Relaxed structures from a DFT study of Mn on Cd's site at the I2 stacking fault on (0001) in CdS (P63mc)

They can include metastable forms and reference structures, such as a clean host or a free molecule. Learned potentials proposed many of the starting structures, and made any amorphous part.

A guest at one site (Cd95MnS96, net moment 5 μB), relaxed in r2SCAN:
192
Lattice="12.4917 -7.2121 0 0 14.4242 0 -2.082 -1.202 27.0713" pbc="T T T"
Mn -0.001 0.001 -0.001
S 0 0.001 2.433
S 6.246 -3.605 2.543
S 10.411 -3.609 2.54
S 4.16 0.001 2.541
S 8.328 0.001 2.541
S 2.08 3.602 2.541
S 6.246 3.607 2.543
S 10.413 3.61 2.541
S 0 7.213 2.543
S 4.164 7.213 2.541
S 8.332 7.214 2.541
S 2.079 10.822 2.541
Cd 10.43 -6.021 3.355
Cd 4.163 -2.403 3.373
Cd 8.33 -2.405 3.374
Cd 2.062 1.191 3.355
Cd 6.243 1.202 3.374
Cd 10.41 1.205 3.374
Cd 0 4.808 3.373
Cd 4.161 4.807 3.374
Cd 8.328 4.809 3.373
Cd 2.082 8.417 3.374
Cd 6.248 8.414 3.374
Cd 0 12.044 3.355
S 10.417 -6.014 5.907
S 4.164 -2.403 5.923
S 8.329 -2.404 5.924
S 2.075 1.198 5.907
S 6.245 1.202 5.924
S 10.41 1.204 5.924
S 0 4.809 5.923
S 4.163 4.808 5.924
S 8.328 4.809 5.923
S 2.082 8.416 5.924
S 6.247 8.414 5.924
S 0 12.03 5.907
Cd 6.246 -3.605 6.758
Cd 10.411 -3.611 6.752
Cd 0 0.001 6.766
Cd 4.158 0.003 6.752
Cd 8.328 0.001 6.759
Cd 2.081 3.601 6.752
Cd 6.246 3.607 6.758
Cd 10.414 3.61 6.751
Cd 0 7.213 6.758
Cd 4.164 7.213 6.759
Cd 8.333 7.215 6.751
Cd 2.078 10.822 6.752
S 6.246 -3.605 9.308
S 10.41 -3.607 9.303
S 0 0.001 9.312
S 4.162 0.001 9.303
S 8.328 0.001 9.309
S 2.082 3.605 9.303
S 6.246 3.607 9.308
S 10.412 3.607 9.303
S 0 7.212 9.308
S 4.165 7.212 9.309
S 8.33 7.214 9.303
S 2.081 10.82 9.303
Cd 10.409 -6.008 10.143
Cd 4.163 -2.403 10.139
Cd 8.329 -2.404 10.14
Cd 2.083 1.203 10.145
Cd 6.244 1.202 10.14
Cd 10.41 1.204 10.14
Cd 0 4.807 10.139
Cd 4.163 4.807 10.14
Cd 8.33 4.81 10.137
Cd 2.083 8.416 10.14
Cd 6.248 8.414 10.141
Cd 0 12.019 10.143
S 10.41 -6.009 12.693
S 4.165 -2.404 12.69
S 8.329 -2.403 12.692
S 2.082 1.203 12.695
S 6.244 1.202 12.692
S 10.41 1.203 12.692
S 0 4.809 12.691
S 4.163 4.808 12.692
S 8.328 4.809 12.689
S 2.083 8.415 12.692
S 6.247 8.414 12.692
S 0.001 12.02 12.693
Cd 8.328 -4.806 13.53
Cd 2.083 -1.203 13.53
Cd 6.246 -1.202 13.531
Cd 10.41 -1.201 13.532
Cd 0 2.406 13.531
Cd 4.164 2.405 13.534
Cd 8.327 2.405 13.528
Cd 2.082 6.011 13.531
Cd 6.246 6.009 13.528
Cd 10.409 6.01 13.529
Cd 0.001 9.616 13.53
Cd 4.165 9.617 13.532
S 8.328 -4.806 16.081
S 2.083 -1.203 16.081
S 6.246 -1.202 16.082
S 10.41 -1.202 16.084
S -0.001 2.406 16.081
S 4.164 2.405 16.085
S 8.326 2.404 16.079
S 2.082 6.011 16.082
S 6.245 6.009 16.079
S 10.41 6.01 16.079
S 0.001 9.616 16.081
S 4.164 9.617 16.083
Cd 6.246 -3.606 16.923
Cd 10.41 -3.606 16.925
Cd 0.001 0.001 16.916
Cd 4.163 0 16.923
Cd 8.327 0.001 16.922
Cd 2.081 3.607 16.923
Cd 6.247 3.607 16.925
Cd 10.409 3.605 16.916
Cd 0 7.213 16.923
Cd 4.165 7.212 16.922
Cd 8.327 7.213 16.916
Cd 2.081 10.819 16.925
S 6.248 -3.606 19.473
S 10.409 -3.608 19.475
S 0.001 0.001 19.465
S 4.162 -0.002 19.473
S 8.327 0.003 19.472
S 2.079 3.606 19.473
S 6.248 3.608 19.475
S 10.409 3.606 19.465
S 0 7.215 19.473
S 4.166 7.211 19.472
S 8.327 7.213 19.465
S 2.08 10.82 19.475
Cd 8.328 -4.812 20.312
Cd 2.078 -1.2 20.313
Cd 6.246 -1.201 20.307
Cd 10.409 -1.201 20.303
Cd -0.001 2.4 20.313
Cd 4.163 2.404 20.303
Cd 8.331 2.407 20.313
Cd 2.082 6.011 20.307
Cd 6.25 6.012 20.312
Cd 10.41 6.01 20.295
Cd -0.004 9.619 20.312
Cd 4.164 9.616 20.303
S 10.409 6.011 22.841
S 8.327 -4.818 22.863
S 2.072 -1.196 22.863
S 6.245 -1.201 22.857
S 10.409 -1.202 22.853
S 0 2.393 22.863
S 4.164 2.405 22.853
S 8.337 2.41 22.863
S 2.081 6.011 22.857
S 6.255 6.017 22.863
S -0.01 9.622 22.863
S 4.163 9.617 22.853
Cd 6.246 -3.607 23.689
Cd 10.409 -3.607 23.684
Cd -0.015 -0.008 23.716
Cd 4.161 0.001 23.689
Cd 8.329 0.002 23.69
Cd 2.081 3.605 23.689
Cd 6.247 3.607 23.684
Cd 10.409 3.623 23.716
Cd -0.002 7.215 23.689
Cd 4.165 7.213 23.689
Cd 8.341 7.205 23.715
Cd 2.08 10.819 23.684
S 6.259 -3.616 26.238
S 10.409 -3.604 26.232
S 4.147 -0.006 26.239
S 8.33 0.018 26.239
S 2.068 3.596 26.238
S 6.245 3.606 26.233
S -0.003 7.23 26.239
S 4.179 7.206 26.239
S 2.082 10.818 26.232
S -0.09 -0.051 26.271
S 10.409 3.711 26.271
S 8.417 7.161 26.27
Cd 4.165 -4.808 27.065
Cd 8.341 -4.835 27.062
Cd 2.051 -1.2 27.063
Cd 6.245 -1.201 27.062
Cd -0.014 2.378 27.062
Cd 4.161 2.404 27.066
Cd 8.344 2.43 27.063
Cd -2.082 6.013 27.066
Cd 2.081 6.011 27.062
Cd 6.276 6.013 27.062
Cd -0.017 9.642 27.063
